Relaxed structures from a DFT study of Al on Si's site next to a vacancy of C in SiC (P63mc); 4H polytype, on the hexagonal site of Si and the quasi-cubic site of C

They can include metastable forms, forms that only their symmetry keeps from distorting, and reference structures, such as a clean host or a free molecule. Many lattices were held, and may come from another functional. Learned potentials proposed many of the starting structures, and made any amorphous part.

A supercell with the defect (1 Al, 79 C and 79 Si atoms, charge -2, net moment 1 μB), relaxed in HSE06:
159
Lattice="-6.1558 10.6622 0 7.6948 -2.6655 -10.0772 -12.3116 -5.3311 0" pbc="T T T"
Si -0.006 -5.33 -10.066
Si -6.161 -0.012 -10.057
Si -3.08 -0.007 -10.065
Si -7.707 2.667 -10.058
Si -4.629 2.659 -10.056
C -6.145 -5.324 -8.206
C -3.068 -5.325 -8.207
C -7.705 -2.661 -8.208
C -4.607 -2.658 -8.208
C -1.534 -2.663 -8.187
C 1.544 -2.661 -8.184
C 4.622 -2.658 -8.186
C -9.239 -0.001 -8.186
C -6.168 -0.004 -8.171
C -3.066 0 -8.176
C 0.006 0.001 -8.185
C 3.089 0.002 -8.184
C -10.775 2.657 -8.208
C -7.705 2.659 -8.172
C -4.629 2.661 -8.155
C -1.542 2.664 -8.189
C 1.536 2.666 -8.19
C -6.15 5.342 -8.176
C -3.08 5.337 -8.188
C -0.004 5.33 -8.193
Si -4.602 -6.225 -7.583
Si -3.079 -3.554 -7.56
Si -6.154 -3.537 -7.585
Si -4.615 -0.883 -7.559
Si -1.534 -0.888 -7.551
Si 1.55 -0.885 -7.553
Si -3.08 1.78 -7.552
Si -0.006 1.779 -7.561
Si 3.08 1.779 -7.56
Si -7.69 4.443 -7.559
Si -4.615 4.444 -7.551
Si -1.546 4.441 -7.565
Si 1.533 4.443 -7.56
Si -3.072 7.111 -7.554
Si 0 7.11 -7.561
Si 0.004 -3.55 -7.55
Si -7.701 -0.893 -7.55
Si 4.642 -0.876 -7.539
Si -9.241 1.777 -7.55
Si -6.163 1.775 -7.542
C -3.081 -3.554 -5.669
C -9.227 -3.549 -5.663
C -6.151 -3.497 -5.736
C -10.774 -0.887 -5.662
C -7.699 -0.887 -5.655
C -4.609 -0.869 -5.676
C -1.53 -0.888 -5.656
C 1.561 -0.879 -5.655
C -12.306 1.783 -5.663
C -9.237 1.776 -5.655
C -6.158 1.779 -5.651
C -3.072 1.782 -5.655
C 0.004 1.778 -5.662
C -10.725 4.423 -5.733
C -7.676 4.443 -5.675
C -1.535 4.448 -5.663
C -4.608 4.452 -5.653
C -6.15 7.117 -5.655
C -3.062 7.126 -5.654
C -7.64 -6.187 -5.634
Si -9.191 -5.323 -5.025
Si -6.027 -5.251 -4.99
Si -10.765 -2.666 -5.039
Si -7.676 -2.669 -5.037
Si -1.547 -2.669 -5.036
Si -4.627 -2.65 -5.04
Si -12.309 0.009 -5.04
Si -9.232 0.003 -5.033
Si -6.152 0.002 -5.035
Si -3.076 0.003 -5.037
Si 0.012 0.001 -5.037
Si -13.824 2.7 -5.024
Si -10.77 2.687 -5.036
Si -7.695 2.671 -5.035
Si -4.615 2.671 -5.037
Si -1.535 2.67 -5.04
Si -9.228 5.318 -5.039
Si -6.154 5.334 -5.036
Si -3.069 5.345 -5.037
Si -4.607 8.006 -5.035
C -4.656 -2.627 -3.188
C -1.536 2.666 -3.15
C -9.223 5.278 -3.188
C -7.71 7.988 -3.152
C -9.202 -5.33 -3.137
C -10.771 -2.668 -3.15
C -7.697 -2.664 -3.146
C -12.311 0.002 -3.149
C -9.236 -0.002 -3.147
C -6.164 0.01 -3.146
C -3.077 -0.005 -3.148
C 0.007 -0.003 -3.149
C -13.836 2.691 -3.137
C -10.775 2.663 -3.146
C -7.692 2.655 -3.145
C -4.614 2.669 -3.147
C -6.161 5.334 -3.146
C -3.073 5.341 -3.147
C -4.614 8.001 -3.146
Al -11.05 6.063 -2.692
Si -10.751 -4.446 -2.518
Si -12.308 -1.776 -2.523
Si -9.224 -1.784 -2.522
Si -6.153 -1.78 -2.534
Si -3.122 -1.809 -2.536
Si -13.84 0.909 -2.517
Si -10.774 0.9 -2.522
Si -7.694 0.889 -2.522
Si -4.618 0.886 -2.523
Si -1.539 0.883 -2.525
Si -15.377 3.562 -2.512
Si -9.237 3.56 -2.534
Si -6.161 3.555 -2.522
Si -3.076 3.559 -2.524
Si -7.747 6.197 -2.536
Si -4.623 6.223 -2.524
Si -6.167 8.875 -2.525
Si -7.618 -4.469 -2.449
Si -12.299 3.63 -2.447
C -10.78 -4.446 -0.624
C -12.312 -1.778 -0.631
C -9.233 -1.775 -0.626
C -6.164 -1.778 -0.626
C -13.856 0.884 -0.623
C -10.769 0.887 -0.626
C -7.694 0.888 -0.621
C -4.619 0.887 -0.623
C -1.544 0.883 -0.63
C -9.239 3.547 -0.626
C -15.391 3.553 -0.614
C -6.157 3.552 -0.622
C -3.08 3.553 -0.63
C -13.885 6.229 -0.551
C -10.823 6.192 -0.603
C -7.716 6.211 -0.63
C -4.627 6.22 -0.629
C -9.25 8.874 -0.629
C -6.164 8.876 -0.631
C -12.321 3.518 -0.548
Si -10.769 -2.665 -0.01
Si -12.308 0.002 -0.01
Si -9.234 -0.001 -0.003
Si -6.158 -0.009 -0.003
Si -3.084 -0.012 -0.005
Si -0.007 -0.01 -0.013
Si -7.703 2.667 -0.004
Si -4.617 2.663 0
Si -1.54 2.662 -0.009
Si -9.284 5.334 -0.026
Si -6.174 5.332 -0.009
Si -3.089 5.331 -0.011
Si -10.794 7.954 -0.025
Si -7.712 7.986 -0.014
Si -4.622 7.995 -0.003
